Relaxed structures: Fd-3m LaMg2(110) on P-4m2 CdZnTe2(112) [zincblende (110)]

1 cell of LaMg2(110) on 1 of CdZnTe2(112), with [1-10] along [1-10]; the film is strained by +2.1% and +1.2% in the plane and −0.8% along its normal. The learned potential PET-MAD placed the film on the substrate, for up to three pairs of terminations. DFT then relaxed up to 6 Å on each side of the interface, with the rest of the substrate held and the rest of the film rigid, and the same atoms of each slab alone.

The interface (10 Cd, 8 La, 16 Mg, 20 Te and 10 Zn atoms), relaxed in r2SCAN+rVV10:
64
Lattice="6.2657 0 0 0 8.9427 0 0 0 46.08" pbc="T T F"
Te 1.535 8.486 6.61
Te 1.324 4.248 6.773
Cd 2.679 1.925 7.424
Zn 2.688 6.335 7.462
Cd 0.087 8.62 9.015
Zn 0.023 4.149 9.054
Te 4.729 6.304 9.054
Te 4.747 1.997 9.252
Te 1.564 4.096 11.238
Zn 3.133 1.951 11.353
Cd 3.133 6.423 11.353
Te 1.566 8.753 11.445
Te 4.699 1.897 13.495
Cd 0 4.228 13.588
Zn 0 8.699 13.588
Te 4.699 6.558 13.681
Te 1.566 8.645 15.73
Cd 3.133 2.033 15.823
Zn 3.133 6.504 15.823
Te 1.566 4.362 15.916
Te 4.699 6.45 17.966
Zn 0 4.309 18.058
Cd 0 8.78 18.058
Te 4.699 2.167 18.151
Te 1.566 4.255 20.201
Zn 3.133 2.114 20.294
Cd 3.133 6.585 20.294
Te 1.566 8.915 20.386
Te 4.66 2.021 22.491
Cd 6.173 4.353 22.457
Te 4.763 6.762 22.544
Zn 0.057 8.905 22.555
Zn 3.068 6.758 24.531
Te 1.681 4.496 24.612
Te 1.447 8.812 24.815
Cd 3.174 2.09 24.887
Te 4.581 6.641 26.753
Zn 0.608 5.069 26.904
Te 4.188 2.521 27.579
Cd 0.922 8.079 27.67
La 1.044 2.346 28.731
Mg 2.54 5.555 28.895
Mg 5.734 5.481 29.237
La 4.094 8.684 29.2
Mg 4.112 3.305 30.544
Mg 0.996 7.835 30.54
Mg 5.706 1.124 32.042
La 4.097 6.654 31.992
Mg 2.544 1.117 32.056
La 1.03 4.393 32.108
Mg 4.138 3.342 33.605
Mg 0.988 7.854 33.593
Mg 2.557 5.62 35.131
Mg 5.691 5.613 35.132
La 4.12 0.008 35.179
La 0.987 2.285 35.18
Mg 4.122 3.388 36.652
Mg 0.988 7.838 36.655
La 0.988 4.498 38.141
La 4.122 6.731 38.138
Mg 2.551 1.145 38.206
Mg 5.683 1.139 38.21
Mg 4.123 3.559 39.621
Mg 0.991 7.665 39.625

The strained slab of Fd-3m LaMg2(110) alone (8 La and 16 Mg atoms), relaxed in r2SCAN+rVV10:
24
Lattice="6.2657 0 0 0 8.9427 0 0 0 24" pbc="T T F"
Mg 2.566 5.673 6.78
Mg 5.699 5.672 6.779
La 1.002 2.494 6.89
La 4.134 8.854 6.886
Mg 4.135 3.36 8.069
Mg 1.002 7.983 8.069
La 1.002 4.457 9.645
La 4.134 6.881 9.649
Mg 2.568 1.2 9.71
Mg 5.7 1.2 9.71
Mg 4.134 3.441 11.163
Mg 1.001 7.904 11.164
La 4.134 0.064 12.74
La 1.001 2.342 12.742
Mg 2.57 5.676 12.693
Mg 5.705 5.67 12.694
Mg 4.135 3.444 14.214
Mg 1.001 7.895 14.216
La 1.001 4.554 15.703
La 4.135 6.788 15.7
Mg 2.564 1.201 15.768
Mg 5.696 1.195 15.772
Mg 4.136 3.616 17.183
Mg 1.004 7.721 17.187

The interface (10 Cd, 8 La, 16 Mg, 20 Te and 10 Zn atoms), relaxed in r2SCAN+rVV10:
64
Lattice="6.2657 0 0 0 8.9427 0 0 0 48" pbc="T T F"
Te 1.535 8.486 7.447
Te 1.324 4.248 7.61
Cd 2.679 1.925 8.261
Zn 2.688 6.335 8.299
Zn 0.023 4.149 9.891
Te 4.729 6.304 9.891
Cd 0.087 8.62 9.852
Te 4.747 1.997 10.088
Te 1.564 4.096 12.075
Zn 3.133 1.951 12.189
Cd 3.133 6.423 12.189
Te 1.566 8.753 12.282
Te 4.699 1.897 14.332
Cd 0 4.228 14.425
Zn 0 8.699 14.425
Te 4.699 6.558 14.517
Te 1.566 8.645 16.567
Cd 3.133 2.033 16.66
Zn 3.133 6.504 16.66
Te 1.566 4.362 16.752
Te 4.699 6.45 18.802
Zn 0 4.309 18.895
Cd 0 8.78 18.895
Te 4.699 2.167 18.988
Te 1.566 4.255 21.038
Zn 3.133 2.114 21.13
Cd 3.133 6.585 21.13
Te 1.566 8.915 21.223
Te 4.659 2.039 23.274
Cd 6.25 4.331 23.36
Te 4.773 6.72 23.395
Zn 0.021 8.897 23.385
Zn 3.057 6.75 25.35
Cd 3.048 2.059 25.584
Te 1.633 4.543 25.648
Te 1.403 8.751 25.646
Te 5.197 2.106 27.524
Te 4.32 6.836 27.753
Zn 0.583 5.11 28.102
Mg 3.482 4.05 28.554
Cd 0.707 8.392 28.612
La 3.689 0.396 29.868
Mg 2.121 6.124 30.225
La 0.536 2.866 30.282
Mg 5.286 6.049 30.355
Mg 3.662 3.81 31.633
Mg 0.537 8.393 31.611
Mg 2.132 1.585 33.175
Mg 5.24 1.595 33.17
La 0.543 4.928 33.231
La 3.694 7.259 33.225
Mg 3.702 3.814 34.731
Mg 0.567 8.284 34.728
La 3.696 0.418 36.24
Mg 2.143 6.027 36.214
Mg 5.264 6.019 36.214
La 0.566 2.771 36.34
Mg 0.568 8.199 37.708
Mg 3.703 3.814 37.876
La 0.568 4.844 39.123
Mg 5.271 1.448 39.217
Mg 2.119 1.452 39.211
La 3.702 7.187 39.178
Mg 0.564 8.01 40.645

The strained slab of Fd-3m LaMg2(110) alone (8 La and 16 Mg atoms), relaxed in r2SCAN+rVV10:
24
Lattice="6.2657 0 0 0 8.9427 0 0 0 25.6" pbc="T T F"
Mg 3.678 3.732 6.826
Mg 2.12 6.07 8.225
Mg 5.238 6.07 8.224
La 0.546 2.803 8.28
La 3.679 0.479 8.392
Mg 0.547 8.335 9.659
Mg 3.679 3.798 9.785
La 0.548 4.916 11.183
La 3.68 7.235 11.217
Mg 2.091 1.607 11.277
Mg 5.267 1.607 11.277
Mg 3.681 3.859 12.798
Mg 0.546 8.329 12.795
La 3.675 0.463 14.307
Mg 2.122 6.072 14.281
Mg 5.244 6.064 14.281
La 0.545 2.817 14.407
Mg 0.547 8.244 15.775
Mg 3.682 3.86 15.943
La 0.547 4.889 17.19
La 3.681 7.232 17.245
Mg 2.098 1.497 17.278
Mg 5.25 1.493 17.284
Mg 0.543 8.056 18.712

The interface (10 Cd, 8 La, 16 Mg, 20 Te and 10 Zn atoms), relaxed in r2SCAN+rVV10:
64
Lattice="6.2657 0 0 0 8.9427 0 0 0 46.08" pbc="T T F"
Te 1.535 8.486 7.029
Te 1.324 4.248 7.193
Cd 2.679 1.925 7.843
Zn 2.688 6.335 7.881
Cd 0.087 8.62 9.435
Zn 0.023 4.149 9.474
Te 4.729 6.304 9.474
Te 4.747 1.997 9.671
Te 1.564 4.096 11.658
Zn 3.133 1.951 11.772
Cd 3.133 6.423 11.772
Te 1.566 8.753 11.865
Te 4.699 1.897 13.915
Cd 0 4.228 14.007
Zn 0 8.699 14.007
Te 4.699 6.558 14.1
Cd 3.133 2.033 16.243
Zn 3.133 6.504 16.243
Te 1.566 8.645 16.15
Te 1.566 4.362 16.335
Te 4.699 6.45 18.385
Zn 0 4.309 18.478
Cd 0 8.78 18.478
Te 4.699 2.167 18.571
Te 1.566 4.255 20.621
Zn 3.133 2.114 20.713
Cd 3.133 6.585 20.713
Te 1.566 8.915 20.806
Te 4.718 2.055 22.851
Cd 6.251 4.412 22.942
Zn 0.004 8.855 22.927
Te 4.705 6.734 23.009
Cd 3.05 2.071 25.074
Zn 3.142 6.629 25.117
Te 1.443 8.715 25.131
Te 1.6 4.47 25.233
Te 4.782 6.111 27.294
Zn 1.359 5.694 27.674
Te 3.962 1.914 27.783
Cd 0.383 0.031 27.852
Mg 0.167 3.306 28.558
Mg 3.065 7.802 28.703
La 3.214 4.383 29.916
La 0.128 6.719 30.241
Mg 1.686 1.113 30.306
Mg 4.849 1.014 30.391
Mg 0.108 3.383 31.663
Mg 3.231 7.752 31.712
La 3.263 2.23 33.266
Mg 1.698 5.534 33.266
Mg 4.813 5.541 33.27
La 0.11 8.915 33.313
Mg 0.137 3.307 34.804
Mg 3.272 7.779 34.808
Mg 1.705 1.074 36.254
Mg 4.84 1.068 36.253
La 3.27 4.309 36.376
La 0.136 6.779 36.384
Mg 0.139 3.225 37.891
Mg 3.271 7.854 37.887
La 3.272 2.318 39.049
La 0.133 8.754 39.044
Mg 1.702 5.544 39.165
Mg 4.831 5.541 39.168

The strained slab of Fd-3m LaMg2(110) alone (8 La and 16 Mg atoms), relaxed in r2SCAN+rVV10:
24
Lattice="6.2657 0 0 0 8.9427 0 0 0 24" pbc="T T F"
Mg 0.113 3.482 6.798
Mg 3.249 7.586 6.797
Mg 1.68 1.063 8.162
Mg 4.814 1.063 8.161
La 3.244 4.392 8.363
La 0.117 6.678 8.359
Mg 0.115 3.293 9.771
Mg 3.248 7.776 9.772
La 3.248 2.182 11.201
La 0.114 8.886 11.203
Mg 1.679 5.537 11.328
Mg 4.814 5.536 11.327
Mg 0.113 3.299 12.812
Mg 3.248 7.772 12.815
Mg 1.681 1.067 14.261
Mg 4.816 1.061 14.26
La 3.246 4.302 14.383
La 0.112 6.772 14.391
Mg 0.115 3.218 15.898
Mg 3.248 7.846 15.894
La 3.248 2.311 17.056
La 0.109 8.746 17.051
Mg 1.678 5.536 17.172
Mg 4.807 5.533 17.175
